Relaxed structures from a DFT study of the etch step (*O)2Si(OH)2 + HF(g) + NH3(g) → (*O)SiF(OH)2 + *OH + NH3(g) (HF breaking the Si-O back bond, with NH3 as the proton's relay) on α-quartz SiO2(0001) with 9.7 geminal silanols per nm²

They can include metastable forms and reference structures, such as a clean host or a free molecule. Learned potentials proposed many of the starting structures, and made any amorphous part.

A slab (FH32NO84Si35), relaxed in r2SCAN+rVV10 with the first 56 atoms held:
153
Lattice="12.8783 0 0 -6.4392 11.153 0 0 0 27.5" pbc="T T F"
O 4.898 0.035 6
H 0.004 0.703 6.009
O 0.299 1.628 6
H 8.283 2.296 6.009
O 8.578 3.221 6
H 3.683 3.89 6.009
O 3.978 4.815 6
H -0.916 5.483 6.009
O -0.621 6.408 6
H 7.363 7.076 6.009
O 7.658 8.001 6
H 2.764 8.669 6.009
O 3.058 9.595 6
H -1.836 10.263 6.009
H 6.634 0.006 6.192
H 2.035 1.599 6.192
H 10.314 3.192 6.192
H 5.714 4.786 6.192
H 1.115 6.379 6.192
H -3.484 7.972 6.192
H 4.794 9.565 6.192
O 7.541 0.274 6.441
O 2.942 1.867 6.441
O -1.658 3.46 6.441
O 6.621 5.053 6.441
O 2.022 6.647 6.441
O -2.578 8.24 6.441
O 5.701 9.833 6.441
Si 4.106 0.968 7.098
Si -0.493 2.562 7.098
Si 7.786 4.155 7.098
Si 3.187 5.748 7.098
Si -1.413 7.341 7.098
Si 6.866 8.935 7.098
Si 2.267 10.528 7.098
O 9.677 0.513 7.697
O 5.077 2.107 7.697
O 0.478 3.7 7.697
O 8.757 5.293 7.697
O 4.157 6.887 7.697
O -0.442 8.48 7.697
O -5.042 10.073 7.697
O -0.869 1.538 8.291
O 7.41 3.131 8.291
O 2.81 4.724 8.291
O -1.789 6.317 8.291
O 6.49 7.911 8.291
O 1.891 9.504 8.291
O -2.709 11.097 8.291
Si 10.744 0.739 8.89
Si 6.144 2.333 8.89
Si 1.545 3.926 8.89
Si -3.054 5.519 8.89
Si 5.225 7.113 8.89
Si 0.625 8.706 8.89
Si -3.974 10.299 8.89
O 6.604 0.91 9.488
O 2.022 2.516 9.505
O 10.291 4.096 9.483
O 5.699 5.694 9.486
O 1.09 7.284 9.483
O -3.489 8.886 9.493
O 4.8 10.469 9.46
O 10.071 1.567 10.099
O 5.464 3.165 10.094
O 0.857 4.77 10.092
O 9.161 6.362 10.101
O 4.53 7.942 10.085
O -0.053 9.537 10.098
O -4.66 11.138 10.088
Si 1.745 1.472 10.71
Si 10.025 3.064 10.696
Si 5.421 4.659 10.694
Si 0.826 6.263 10.706
Si -3.757 7.856 10.709
Si 4.489 9.442 10.665
Si -0.111 11.031 10.701
O 3.022 9.685 11.285
O 4.872 0.066 11.374
O 0.288 1.686 11.377
O 8.563 3.254 11.358
O 3.969 4.862 11.369
O -0.604 6.498 11.424
O 7.658 8.068 11.367
O 7.461 0.125 11.829
O 2.878 1.683 11.845
O -1.715 3.311 11.818
O 6.563 4.889 11.815
O 1.985 6.505 11.806
O -2.626 8.096 11.844
O 5.602 9.654 11.815
Si 2.344 10.592 12.439
Si 4.164 0.973 12.512
Si -0.418 2.626 12.488
Si 7.855 4.188 12.47
Si 3.272 5.813 12.476
Si -1.326 7.431 12.536
Si 6.919 9 12.463
O 9.852 0.537 12.944
O 5.238 2.053 13.038
O 0.655 3.714 13.001
O 8.936 5.277 12.968
O 4.357 6.896 12.975
O -4.937 10.141 12.955
O -0.286 8.524 13.098
O 1.963 9.709 13.727
O 3.701 0.111 13.801
O -0.883 1.797 13.795
O 7.404 3.359 13.78
O 2.819 4.993 13.79
O -1.82 6.575 13.82
O 6.509 8.157 13.783
Si 10.74 0.885 14.254
Si 6.172 2.445 14.302
Si 1.578 4.082 14.285
Si -3.044 5.624 14.269
Si 5.263 7.248 14.27
Si 0.728 8.854 14.332
Si -4.063 10.471 14.279
O 6.939 1.229 15.037
O 2.333 2.845 15
O -2.294 4.386 14.988
O 6.015 5.992 14.972
O 1.474 7.565 14.971
H -3.886 8.266 14.988
O 5.038 10.787 14.971
O -3.606 9.186 15.133
O 1.498 0.328 15.227
H 6.589 0.332 15.249
H 1.917 1.97 15.163
H 10.179 3.51 15.158
H 5.605 5.121 15.155
H 7.898 6.254 15.212
H 1.037 6.724 15.21
H 4.635 9.916 15.155
H 0.546 0.129 15.258
H 8.852 1.577 15.257
O 9.809 1.775 15.262
H 4.299 3.187 15.282
O 5.256 3.371 15.298
H -0.299 4.782 15.287
O 0.654 4.97 15.302
O 8.852 6.461 15.288
H 3.388 7.924 15.282
O 4.343 8.127 15.294
O -0.018 9.79 15.421
H -0.359 9.337 16.242
H -3.436 7.218 17.276
H -3.604 8.832 17.297
F -0.761 8.463 17.438
H -1.812 8.266 17.599
N -3.135 8.059 17.76
H -3.426 8.01 18.728

A slab (FH32NO84Si35), relaxed in r2SCAN+rVV10 with the first 56 atoms held:
153
Lattice="12.8783 0 0 -6.4392 11.153 0 0 0 27.5" pbc="T T F"
O 4.898 0.035 6
H 0.004 0.703 6.009
O 0.299 1.628 6
H 8.283 2.296 6.009
O 8.578 3.221 6
H 3.683 3.89 6.009
O 3.978 4.815 6
H -0.916 5.483 6.009
O -0.621 6.408 6
H 7.363 7.076 6.009
O 7.658 8.001 6
H 2.764 8.669 6.009
O 3.058 9.595 6
H -1.836 10.263 6.009
H 6.634 0.006 6.192
H 2.035 1.599 6.192
H 10.314 3.192 6.192
H 5.714 4.786 6.192
H 1.115 6.379 6.192
H -3.484 7.972 6.192
H 4.794 9.565 6.192
O 7.541 0.274 6.441
O 2.942 1.867 6.441
O -1.658 3.46 6.441
O 6.621 5.053 6.441
O 2.022 6.647 6.441
O -2.578 8.24 6.441
O 5.701 9.833 6.441
Si 4.106 0.968 7.098
Si -0.493 2.562 7.098
Si 7.786 4.155 7.098
Si 3.187 5.748 7.098
Si -1.413 7.341 7.098
Si 6.866 8.935 7.098
Si 2.267 10.528 7.098
O 9.677 0.513 7.697
O 5.077 2.107 7.697
O 0.478 3.7 7.697
O 8.757 5.293 7.697
O 4.157 6.887 7.697
O -0.442 8.48 7.697
O -5.042 10.073 7.697
O -0.869 1.538 8.291
O 7.41 3.131 8.291
O 2.81 4.724 8.291
O -1.789 6.317 8.291
O 6.49 7.911 8.291
O 1.891 9.504 8.291
O -2.709 11.097 8.291
Si 10.744 0.739 8.89
Si 6.144 2.333 8.89
Si 1.545 3.926 8.89
Si -3.054 5.519 8.89
Si 5.225 7.113 8.89
Si 0.625 8.706 8.89
Si -3.974 10.299 8.89
O 6.603 0.91 9.489
O 2.022 2.516 9.506
O 10.291 4.096 9.482
O 5.699 5.694 9.486
O 1.09 7.284 9.482
O -3.49 8.886 9.494
O 4.8 10.469 9.459
O 10.071 1.567 10.099
O 5.464 3.166 10.094
O 0.857 4.77 10.091
O 9.162 6.362 10.101
O 4.529 7.941 10.084
O -0.053 9.537 10.099
O -4.66 11.138 10.088
Si 1.745 1.472 10.71
Si 10.025 3.064 10.696
Si 5.422 4.659 10.695
Si 0.826 6.263 10.705
Si -3.757 7.856 10.709
Si 4.488 9.442 10.664
Si -0.111 11.03 10.702
O 3.021 9.687 11.283
O 4.872 0.064 11.375
O 0.288 1.686 11.377
O 8.564 3.254 11.358
O 3.97 4.863 11.37
O -0.603 6.5 11.423
O 7.658 8.068 11.367
O 7.46 0.125 11.83
O 2.878 1.681 11.846
O -1.714 3.312 11.817
O 6.564 4.889 11.816
O 1.985 6.505 11.805
O -2.627 8.097 11.844
O 5.601 9.654 11.814
Si 2.345 10.592 12.438
Si 4.163 0.97 12.513
Si -0.418 2.627 12.487
Si 7.855 4.188 12.472
Si 3.272 5.814 12.476
Si -1.325 7.432 12.536
Si 6.917 8.999 12.462
O 9.852 0.537 12.943
O 5.237 2.049 13.041
O 0.656 3.714 13
O 8.937 5.275 12.971
O 4.355 6.898 12.975
O -4.94 10.141 12.953
O -0.286 8.526 13.098
O 1.965 9.708 13.725
O 3.698 0.107 13.802
O -0.884 1.799 13.795
O 7.403 3.357 13.78
O 2.819 4.994 13.791
O -1.819 6.576 13.82
O 6.508 8.158 13.783
Si 10.74 0.886 14.254
Si 6.171 2.443 14.304
Si 1.578 4.082 14.285
Si -3.043 5.627 14.27
Si 5.262 7.249 14.27
Si 0.73 8.854 14.331
Si -4.07 10.473 14.279
O 6.939 1.229 15.04
O 2.333 2.846 15
O -2.295 4.39 14.994
O 6.013 5.992 14.972
O 1.474 7.564 14.971
H -3.888 8.262 14.98
O 5.038 10.789 14.972
O -3.625 9.186 15.138
O 1.495 0.332 15.227
H 1.915 1.972 15.163
H 10.179 3.513 15.16
H 5.603 5.121 15.155
H 7.902 6.262 15.215
H 1.037 6.724 15.209
H 4.635 9.918 15.156
H 0.543 0.133 15.262
H 6.592 0.33 15.251
H 8.852 1.578 15.257
O 9.808 1.777 15.26
H 4.299 3.187 15.283
O 5.256 3.37 15.299
H -0.301 4.783 15.284
O 0.653 4.97 15.3
O 8.856 6.472 15.285
H 3.387 7.925 15.286
O 4.342 8.128 15.295
O -0.015 9.79 15.421
H -0.332 9.34 16.256
H -3.545 8.8 17.178
H -3.38 7.201 17.41
F -0.716 8.488 17.467
H -1.773 8.298 17.625
N -3.093 8.107 17.769
H -3.417 8.204 18.722

A slab (FH32NO84Si35), relaxed in r2SCAN+rVV10 with the first 56 atoms held:
153
Lattice="12.8783 0 0 -6.4392 11.153 0 0 0 27.5" pbc="T T F"
O 4.898 0.035 6
H 0.004 0.703 6.009
O 0.299 1.628 6
H 8.283 2.296 6.009
O 8.578 3.221 6
H 3.683 3.89 6.009
O 3.978 4.815 6
H -0.916 5.483 6.009
O -0.621 6.408 6
H 7.363 7.076 6.009
O 7.658 8.001 6
H 2.764 8.669 6.009
O 3.058 9.595 6
H -1.836 10.263 6.009
H 6.634 0.006 6.192
H 2.035 1.599 6.192
H 10.314 3.192 6.192
H 5.714 4.786 6.192
H 1.115 6.379 6.192
H -3.484 7.972 6.192
H 4.794 9.565 6.192
O 7.541 0.274 6.441
O 2.942 1.867 6.441
O -1.658 3.46 6.441
O 6.621 5.053 6.441
O 2.022 6.647 6.441
O -2.578 8.24 6.441
O 5.701 9.833 6.441
Si 4.106 0.968 7.098
Si -0.493 2.562 7.098
Si 7.786 4.155 7.098
Si 3.187 5.748 7.098
Si -1.413 7.341 7.098
Si 6.866 8.935 7.098
Si 2.267 10.528 7.098
O 9.677 0.513 7.697
O 5.077 2.107 7.697
O 0.478 3.7 7.697
O 8.757 5.293 7.697
O 4.157 6.887 7.697
O -0.442 8.48 7.697
O -5.042 10.073 7.697
O -0.869 1.538 8.291
O 7.41 3.131 8.291
O 2.81 4.724 8.291
O -1.789 6.317 8.291
O 6.49 7.911 8.291
O 1.891 9.504 8.291
O -2.709 11.097 8.291
Si 10.744 0.739 8.89
Si 6.144 2.333 8.89
Si 1.545 3.926 8.89
Si -3.054 5.519 8.89
Si 5.225 7.113 8.89
Si 0.625 8.706 8.89
Si -3.974 10.299 8.89
O 6.648 0.913 9.462
O 2.014 2.504 9.485
O 10.29 4.106 9.504
O 5.694 5.69 9.482
O 1.1 7.286 9.484
O -3.504 8.881 9.488
O 4.783 10.479 9.497
O 10.055 1.578 10.087
O 5.467 3.161 10.097
O 0.865 4.758 10.094
O 9.136 6.366 10.091
O 4.559 7.955 10.1
O -0.064 9.536 10.087
O -4.66 11.13 10.094
Si 1.72 1.471 10.693
Si 10.013 3.064 10.709
Si 5.422 4.658 10.695
Si 0.823 6.251 10.693
Si -3.775 7.858 10.709
Si 4.519 9.448 10.714
Si -0.101 11.037 10.666
O 4.866 0.128 11.274
O 0.261 1.675 11.348
O 8.557 3.269 11.382
O 3.962 4.859 11.356
O -0.633 6.452 11.361
O 7.678 8.101 11.427
O 3.059 9.658 11.379
O 7.446 0.093 11.822
O 2.845 1.701 11.834
O -1.731 3.29 11.839
O 6.559 4.898 11.819
O 1.958 6.484 11.82
O -2.619 8.089 11.816
O 5.655 9.689 11.841
Si 4.176 1.021 12.427
Si -0.437 2.583 12.493
Si 7.85 4.209 12.492
Si 3.259 5.795 12.472
Si -1.332 7.389 12.476
Si 6.945 9.022 12.546
Si 2.327 10.595 12.477
O 5.231 2.136 12.931
O 9.785 0.582 12.971
O 0.64 3.672 13
O 8.925 5.29 13.011
O 4.331 6.885 12.975
O -0.253 8.475 12.981
O -4.894 10.122 13.11
O 3.821 0.122 13.715
O -0.876 1.724 13.785
O 7.375 3.38 13.802
O 2.812 4.954 13.779
O -1.776 6.555 13.786
O 6.472 8.145 13.818
O 1.892 9.753 13.794
Si 6.132 2.446 14.237
Si 10.722 0.861 14.275
Si 1.569 4.041 14.274
Si -3.02 5.65 14.288
Si 5.229 7.227 14.284
Si 0.659 8.826 14.27
Si -3.87 10.437 14.328
O 6.869 1.177 14.928
H 6.483 0.281 15.002
O 2.33 2.8 14.981
O -2.276 4.407 15.004
O 5.987 5.96 14.96
O 1.391 7.578 14.992
O -3.107 9.159 14.981
O 4.88 10.713 14.978
H 1.952 1.907 15.16
H 4.225 3.113 15.214
H 10.206 3.523 15.165
H 5.549 5.126 15.199
H 0.987 6.702 15.162
H -3.533 8.305 15.199
H -1.247 9.495 15.219
H 4.456 9.858 15.158
H 8.882 1.642 15.254
O 9.834 1.829 15.266
O 5.19 3.239 15.321
H -0.297 4.75 15.288
O 0.657 4.948 15.287
H 7.994 6.382 15.288
O 8.95 6.559 15.303
H 3.318 7.841 15.273
O 4.269 8.048 15.317
O -0.292 9.706 15.287
O 1.798 0.199 15.419
H 2.108 0.122 16.36
H 5.348 1.529 17.065
H -0.714 11.093 17.173
N 5.187 0.684 17.607
H 3.811 0.351 17.696
F 2.8 0.102 17.767
H 5.566 0.838 18.534

A slab (FH32NO84Si35), relaxed in r2SCAN+rVV10 with the first 56 atoms held:
153
Lattice="12.8783 0 0 -6.4392 11.153 0 0 0 27.5" pbc="T T F"
O 4.898 0.035 6
H 0.004 0.703 6.009
O 0.299 1.628 6
H 8.283 2.296 6.009
O 8.578 3.221 6
H 3.683 3.89 6.009
O 3.978 4.815 6
H -0.916 5.483 6.009
O -0.621 6.408 6
H 7.363 7.076 6.009
O 7.658 8.001 6
H 2.764 8.669 6.009
O 3.058 9.595 6
H -1.836 10.263 6.009
H 6.634 0.006 6.192
H 2.035 1.599 6.192
H 10.314 3.192 6.192
H 5.714 4.786 6.192
H 1.115 6.379 6.192
H -3.484 7.972 6.192
H 4.794 9.565 6.192
O 7.541 0.274 6.441
O 2.942 1.867 6.441
O -1.658 3.46 6.441
O 6.621 5.053 6.441
O 2.022 6.647 6.441
O -2.578 8.24 6.441
O 5.701 9.833 6.441
Si 4.106 0.968 7.098
Si -0.493 2.562 7.098
Si 7.786 4.155 7.098
Si 3.187 5.748 7.098
Si -1.413 7.341 7.098
Si 6.866 8.935 7.098
Si 2.267 10.528 7.098
O 9.677 0.513 7.697
O 5.077 2.107 7.697
O 0.478 3.7 7.697
O 8.757 5.293 7.697
O 4.157 6.887 7.697
O -0.442 8.48 7.697
O -5.042 10.073 7.697
O -0.869 1.538 8.291
O 7.41 3.131 8.291
O 2.81 4.724 8.291
O -1.789 6.317 8.291
O 6.49 7.911 8.291
O 1.891 9.504 8.291
O -2.709 11.097 8.291
Si 10.744 0.739 8.89
Si 6.144 2.333 8.89
Si 1.545 3.926 8.89
Si -3.054 5.519 8.89
Si 5.225 7.113 8.89
Si 0.625 8.706 8.89
Si -3.974 10.299 8.89
O 6.612 0.914 9.495
O 2.022 2.513 9.496
O 10.284 4.095 9.485
O 5.695 5.691 9.48
O 1.095 7.287 9.487
O -3.494 8.884 9.491
O 4.804 10.471 9.462
O 10.061 1.566 10.096
O 5.464 3.167 10.094
O 0.858 4.769 10.091
O 9.157 6.361 10.099
O 4.536 7.942 10.088
O -0.052 9.54 10.097
O -4.656 11.137 10.09
Si 1.746 1.473 10.703
Si 10.013 3.062 10.698
Si 5.425 4.661 10.694
Si 0.823 6.262 10.707
Si -3.76 7.854 10.708
Si 4.497 9.443 10.667
Si -0.102 11.031 10.705
O 3.029 9.683 11.285
O 4.878 0.072 11.372
O 0.287 1.682 11.365
O 8.558 3.259 11.374
O 3.975 4.863 11.376
O -0.609 6.499 11.413
O 7.659 8.068 11.372
O 7.466 0.114 11.841
O 2.882 1.698 11.832
O -1.724 3.3 11.817
O 6.569 4.905 11.809
O 1.976 6.491 11.818
O -2.625 8.097 11.835
O 5.609 9.656 11.817
Si 2.352 10.577 12.447
Si 4.171 0.993 12.497
Si -0.423 2.619 12.475
Si 7.858 4.213 12.479
Si 3.268 5.805 12.484
Si -1.332 7.428 12.532
Si 6.924 8.999 12.471
O 9.861 0.518 12.961
O 5.251 2.075 13.013
O 0.647 3.717 12.973
O 8.94 5.293 12.979
O 4.336 6.897 12.994
O -4.935 10.146 12.963
O -0.286 8.521 13.085
O 1.974 9.677 13.725
O 3.706 0.157 13.801
O -0.864 1.785 13.789
O 7.386 3.4 13.794
O 2.816 4.969 13.795
O -1.8 6.564 13.814
O 6.5 8.158 13.788
Si 10.761 0.875 14.262
Si 6.175 2.451 14.291
Si 1.554 4.072 14.266
Si -3.037 5.64 14.286
Si 5.254 7.254 14.281
Si 0.709 8.86 14.326
Si -3.997 10.408 14.26
O 6.956 1.25 15.029
O 2.285 2.81 14.977
O -2.274 4.385 14.97
O 5.992 5.991 14.982
O 1.406 7.578 15.029
O -3.366 9.12 14.954
O 5.07 10.782 14.98
H 1.866 1.933 15.095
H 6.646 0.317 15.175
H 4.252 3.19 15.165
H 10.191 3.522 15.171
H 5.569 5.138 15.19
H 0.982 6.712 15.188
H -3.772 8.259 15.161
H 4.659 9.916 15.173
H 0.598 0.004 15.295
O 1.555 0.194 15.294
H 8.872 1.577 15.254
O 9.831 1.763 15.271
O 5.208 3.295 15.321
H -0.324 4.771 15.266
O 0.633 4.958 15.284
H 7.935 6.271 15.277
O 8.886 6.478 15.314
H 3.385 7.943 15.303
O 4.339 8.139 15.306
O -0.008 9.875 15.358
H -0.582 9.626 16.134
H 2.952 0.553 16.908
H 4.401 1.328 16.883
N 3.857 0.621 17.369
F -1.425 9.598 17.417
H -1.931 10.512 17.397
H 3.701 0.958 18.312

A slab (FH29O84Si35), relaxed in r2SCAN+rVV10 with the first 56 atoms held:
149
Lattice="12.8783 0 0 -6.4392 11.153 0 0 0 27.5" pbc="T T F"
O 4.898 0.035 6
H 0.004 0.703 6.009
O 0.299 1.628 6
H 8.283 2.296 6.009
O 8.578 3.221 6
H 3.683 3.89 6.009
O 3.978 4.815 6
H -0.916 5.483 6.009
O -0.621 6.408 6
H 7.363 7.076 6.009
O 7.658 8.001 6
H 2.764 8.669 6.009
O 3.058 9.595 6
H -1.836 10.263 6.009
H 6.634 0.006 6.192
H 2.035 1.599 6.192
H 10.314 3.192 6.192
H 5.714 4.786 6.192
H 1.115 6.379 6.192
H -3.484 7.972 6.192
H 4.794 9.565 6.192
O 7.541 0.274 6.441
O 2.942 1.867 6.441
O -1.658 3.46 6.441
O 6.621 5.053 6.441
O 2.022 6.647 6.441
O -2.578 8.24 6.441
O 5.701 9.833 6.441
Si 4.106 0.968 7.098
Si -0.493 2.562 7.098
Si 7.786 4.155 7.098
Si 3.187 5.748 7.098
Si -1.413 7.341 7.098
Si 6.866 8.935 7.098
Si 2.267 10.528 7.098
O 9.677 0.513 7.697
O 5.077 2.107 7.697
O 0.478 3.7 7.697
O 8.757 5.293 7.697
O 4.157 6.887 7.697
O -0.442 8.48 7.697
O -5.042 10.073 7.697
O -0.869 1.538 8.291
O 7.41 3.131 8.291
O 2.81 4.724 8.291
O -1.789 6.317 8.291
O 6.49 7.911 8.291
O 1.891 9.504 8.291
O -2.709 11.097 8.291
Si 10.744 0.739 8.89
Si 6.144 2.333 8.89
Si 1.545 3.926 8.89
Si -3.054 5.519 8.89
Si 5.225 7.113 8.89
Si 0.625 8.706 8.89
Si -3.974 10.299 8.89
O 6.634 0.911 9.467
O 2.039 2.523 9.518
O 10.298 4.104 9.49
O 5.701 5.697 9.494
O 1.113 7.291 9.482
O -3.498 8.883 9.491
O 4.78 10.468 9.472
O 10.059 1.578 10.09
O 5.474 3.16 10.104
O 0.849 4.77 10.082
O 9.147 6.363 10.099
O 4.493 7.936 10.067
O -0.057 9.541 10.094
O -4.647 11.139 10.094
Si 1.74 1.474 10.715
Si 10.017 3.07 10.702
Si 5.42 4.659 10.7
Si 0.827 6.261 10.693
Si -3.781 7.856 10.707
Si 4.432 9.43 10.661
Si -0.102 11.041 10.681
O 4.87 0.124 11.309
O 0.27 1.695 11.338
O 2.961 9.685 11.273
O 8.563 3.297 11.366
O 3.957 4.848 11.357
O -0.623 6.514 11.358
O 7.651 8.105 11.383
O 7.432 0.134 11.845
O -1.731 3.3 11.834
O 6.549 4.894 11.832
O 1.962 6.472 11.824
O -2.648 8.105 11.843
O 5.512 9.608 11.835
O 2.852 1.655 11.885
Si 2.325 10.605 12.444
Si 4.164 0.949 12.5
Si -0.43 2.602 12.479
Si 7.846 4.207 12.496
Si 3.258 5.777 12.484
Si -1.33 7.427 12.489
Si 6.855 9.005 12.475
O 9.835 0.55 12.932
H -4.179 10.24 12.854
O 0.636 3.699 12.988
O 8.894 5.305 13.037
O 4.335 6.858 12.991
O -0.286 8.528 13.038
O -5.138 10.261 12.967
O 5.177 2.013 13.144
O -2.715 11.035 13.649
O 1.949 9.726 13.746
O -0.86 1.748 13.779
O 7.39 3.327 13.768
O 2.815 4.924 13.783
O -1.767 6.551 13.772
O 6.475 8.144 13.785
Si 10.746 0.859 14.248
Si 6.183 2.428 14.349
Si 1.554 4.044 14.278
Si -3.041 5.701 14.295
Si 5.248 7.22 14.285
Si 0.73 8.813 14.277
O 1.475 7.509 14.878
O 4.986 10.725 14.929
O 6.989 1.205 15.036
O 2.276 2.786 14.996
O 6.029 5.983 14.976
H -5.406 10.952 14.977
O -2.342 4.458 15.058
H 1.04 6.663 15.113
H 4.559 9.874 15.138
O 9.845 1.792 15.245
H 10.151 3.567 15.181
H 5.632 5.123 15.214
Si -3.177 10.78 15.189
H 6.599 0.355 15.314
H 8.894 1.581 15.28
H 1.808 1.991 15.306
H -0.315 4.776 15.287
O 0.642 4.951 15.291
H 8.021 6.54 15.288
O 8.978 6.708 15.26
H 3.355 7.861 15.274
O 4.305 8.073 15.31
O 5.319 3.361 15.376
O -0.055 9.684 15.411
O 1.761 0.133 15.523
H 4.379 3.139 15.456
H -3.341 8.452 15.48
O -2.809 9.265 15.594
H -0.939 9.365 15.666
F 4.201 0.544 16.075

A slab (FH29O84Si35), relaxed in r2SCAN+rVV10 with the first 56 atoms held:
149
Lattice="12.8783 0 0 -6.4392 11.153 0 0 0 27.5" pbc="T T F"
O 4.898 0.035 6
H 0.004 0.703 6.009
O 0.299 1.628 6
H 8.283 2.296 6.009
O 8.578 3.221 6
H 3.683 3.89 6.009
O 3.978 4.815 6
H -0.916 5.483 6.009
O -0.621 6.408 6
H 7.363 7.076 6.009
O 7.658 8.001 6
H 2.764 8.669 6.009
O 3.058 9.595 6
H -1.836 10.263 6.009
H 6.634 0.006 6.192
H 2.035 1.599 6.192
H 10.314 3.192 6.192
H 5.714 4.786 6.192
H 1.115 6.379 6.192
H -3.484 7.972 6.192
H 4.794 9.565 6.192
O 7.541 0.274 6.441
O 2.942 1.867 6.441
O -1.658 3.46 6.441
O 6.621 5.053 6.441
O 2.022 6.647 6.441
O -2.578 8.24 6.441
O 5.701 9.833 6.441
Si 4.106 0.968 7.098
Si -0.493 2.562 7.098
Si 7.786 4.155 7.098
Si 3.187 5.748 7.098
Si -1.413 7.341 7.098
Si 6.866 8.935 7.098
Si 2.267 10.528 7.098
O 9.677 0.513 7.697
O 5.077 2.107 7.697
O 0.478 3.7 7.697
O 8.757 5.293 7.697
O 4.157 6.887 7.697
O -0.442 8.48 7.697
O -5.042 10.073 7.697
O -0.869 1.538 8.291
O 7.41 3.131 8.291
O 2.81 4.724 8.291
O -1.789 6.317 8.291
O 6.49 7.911 8.291
O 1.891 9.504 8.291
O -2.709 11.097 8.291
Si 10.744 0.739 8.89
Si 6.144 2.333 8.89
Si 1.545 3.926 8.89
Si -3.054 5.519 8.89
Si 5.225 7.113 8.89
Si 0.625 8.706 8.89
Si -3.974 10.299 8.89
O 6.616 0.91 9.481
O 2.041 2.529 9.53
O 10.3 4.103 9.49
O 5.704 5.698 9.492
O 1.114 7.291 9.48
O -3.492 8.887 9.492
O 4.771 10.466 9.473
O 10.061 1.576 10.092
O 5.475 3.167 10.1
O 0.857 4.772 10.085
O 9.146 6.369 10.096
O 4.489 7.932 10.066
O -0.053 9.539 10.098
O -4.665 11.148 10.071
Si 1.748 1.467 10.719
Si 10.015 3.069 10.697
Si 5.429 4.661 10.7
Si 0.843 6.263 10.694
Si -3.77 7.864 10.712
Si 4.428 9.425 10.661
Si -0.111 11.036 10.694
O 4.868 0.09 11.347
O 2.961 9.674 11.285
O 0.277 1.696 11.352
O 8.561 3.29 11.361
O 3.973 4.853 11.369
O -0.6 6.501 11.377
O 7.664 8.119 11.392
O 7.44 0.136 11.844
O -1.738 3.298 11.836
O 6.564 4.907 11.826
O 1.985 6.487 11.817
O -2.624 8.09 11.832
O 5.51 9.604 11.832
O 2.85 1.642 11.897
Si 2.327 10.604 12.448
Si 4.167 0.951 12.52
Si -0.429 2.615 12.475
Si 7.859 4.216 12.486
Si 3.276 5.793 12.485
Si -1.314 7.428 12.491
Si 6.879 9.043 12.465
O 9.853 0.537 12.936
O -5.032 10.269 12.852
O 0.624 3.725 12.984
O 8.922 5.307 13.014
O 4.358 6.871 12.995
O -0.268 8.529 13.039
O 5.202 2.072 13.056
H -5.336 10.874 13.542
O 3.822 0.005 13.78
O -0.845 1.747 13.777
O 7.404 3.354 13.771
O 2.815 4.945 13.786
O -1.754 6.565 13.785
O 6.494 8.207 13.799
O 1.945 9.747 13.765
Si 10.751 0.871 14.25
Si 6.17 2.454 14.299
Si 1.545 4.075 14.268
Si -3.032 5.707 14.283
Si 5.271 7.262 14.278
Si 0.73 8.823 14.286
O 1.486 7.529 14.897
O 6.949 1.219 14.999
O 2.249 2.802 14.988
O 6.053 6.03 14.981
O 4.987 10.754 14.979
O -2.336 4.468 15.056
H 1.051 6.681 15.124
H 4.558 9.89 15.132
O 9.841 1.816 15.23
H 10.154 3.577 15.173
H 5.654 5.163 15.191
O 8.964 6.704 15.237
Si -3.181 10.764 15.224
H 6.548 0.376 15.278
H 8.888 1.611 15.25
H 1.742 2.029 15.278
O 5.299 3.385 15.326
H -0.324 4.81 15.272
O 0.636 4.976 15.287
H 8.007 6.529 15.25
H 3.369 7.89 15.267
O 4.318 8.113 15.299
O 1.71 0.125 15.383
H 4.356 3.17 15.397
H -3.379 8.418 15.4
O -0.074 9.684 15.417
O -2.893 9.238 15.63
H -0.943 9.345 15.687
H -5.434 10.739 15.754
F 4.111 0.465 16.254
